Relaxed point defects in Sr2FeO4 (I4/mmm)

Each is one defect in a periodic cell, named by the atoms that it adds and removes. Nearby atoms may have rearranged, and its site needn't be the most stable one. Unless it was free, the lattice is the bulk crystal's, which may come from another functional.

One O vacancy (Fe9O35Sr18, net moment 38 μB), relaxed in r2SCAN+U:
62
Lattice="-5.7832 -5.7832 -6.2157 -5.7832 5.7832 -6.2157 5.7832 5.7832 -6.2157" pbc="T T T"
O -3.844 3.859 -14.438
O -3.846 7.711 -14.38
Sr -9.543 1.928 -14.271
Sr -2.024 1.928 -14.271
Sr -5.783 1.928 -14.219
Sr -5.783 5.782 -14.212
Sr -1.961 5.775 -14.201
Fe -7.7 0.012 -12.431
Fe -3.866 0.012 -12.431
O -9.713 0.108 -12.431
O -1.853 0.108 -12.431
O -7.69 1.928 -12.431
O -3.877 1.928 -12.431
O -1.853 3.747 -12.431
Fe -7.7 3.844 -12.431
Fe -3.866 3.844 -12.431
O -5.783 3.87 -12.431
O -3.831 5.766 -12.431
Fe -3.852 7.711 -12.431
O -1.928 7.711 -12.431
Sr -5.783 5.782 -10.651
Sr -1.961 5.775 -10.662
O 0 0.197 -10.551
Sr -9.543 1.928 -10.591
Sr -5.783 1.928 -10.643
Sr -2.024 1.928 -10.591
O 0 3.658 -10.551
O -3.846 7.711 -10.483
O 0 7.711 -10.507
O -7.722 -0.004 -10.425
O -3.844 -0.004 -10.425
O -3.844 3.859 -10.425
O -1.939 -1.924 -8.222
O -1.938 1.928 -8.164
O -1.939 5.78 -8.222
O 1.939 5.78 -8.222
O -5.783 -2.125 -8.096
O -5.783 1.928 -8.14
Sr -3.822 -0.008 -7.985
Sr -3.822 3.863 -7.985
Sr 0 3.857 -7.996
Sr 3.822 3.863 -7.985
O -3.93 -2.036 -6.216
Fe -5.783 -1.862 -6.216
O -5.783 0.031 -6.216
O -1.952 -0.018 -6.216
Fe -5.783 1.928 -6.216
O -3.856 1.928 -6.216
Fe -1.932 1.928 -6.216
O 0 1.928 -6.216
O -5.783 3.825 -6.216
O -1.952 3.873 -6.216
O 1.952 3.873 -6.216
Fe -5.783 5.718 -6.216
O 0 5.769 -6.216
Sr -3.822 -0.008 -4.446
Sr -3.822 3.863 -4.446
Sr 0 3.857 -4.435
Sr 3.822 3.863 -4.446
O -1.938 1.928 -4.267
O -1.939 -1.924 -4.209
O 0 0.197 -1.88
